Relaxed structures from a DFT study of a free-standing (010) film of 6 cation layers cut from polar orthorhombic (Pca21) Hf0.5Zr0.5O2; polar axis c, Hf and Zr in alternate planes, with 2 × (O added as a peroxide) on each face per 27 Å² cell

They can include metastable forms, forms that only their symmetry keeps from distorting, and reference structures, such as a clean host or a free molecule. Many lattices were held, and may come from another functional. Learned potentials proposed many of the starting structures, and made any amorphous part.

A film (6 Hf, 28 O and 6 Zr atoms), relaxed in r2SCAN+rVV10:
40
Lattice="5.0614 0 0 -0.0189 5.2481 0 0 0 29.5" pbc="T T F"
O 0.222 4.681 7.016
O 4.412 3.58 7.051
O 2.884 0.839 7.405
O 1.826 1.89 7.548
Zr 3.676 2.503 8.494
Hf 1.271 0.101 8.576
O 2.508 3.983 9.471
O 5.043 3.826 9.574
O 5.004 1.263 9.68
O 2.476 1.283 10.081
Hf 1.235 2.766 10.868
Zr 3.782 5.082 10.903
O 3.054 3.311 11.855
O 0.571 4.547 11.879
O 0.515 1.888 12.531
O 3.111 0.654 12.656
Hf 1.25 0.167 13.584
Zr 3.763 2.459 13.574
O 2.484 4.024 14.548
O 5.046 3.859 14.551
O 5.056 1.235 14.947
O 2.494 1.4 14.951
Hf 1.241 2.791 15.915
Zr 3.753 5.083 15.925
O 3.103 3.278 16.843
O 0.506 4.512 16.968
O 3.064 0.687 17.643
O 0.581 1.923 17.62
Hf 1.246 0.141 18.631
Zr 3.792 2.458 18.595
O 2.468 3.907 19.418
O 4.996 3.887 19.82
O 5.053 1.202 19.925
O 2.519 1.358 20.028
Hf 1.263 2.725 20.923
Zr 3.668 5.126 21.005
O 1.82 4.512 21.953
O 2.878 3.461 22.093
O 4.427 0.952 22.448
O 0.238 2.052 22.484
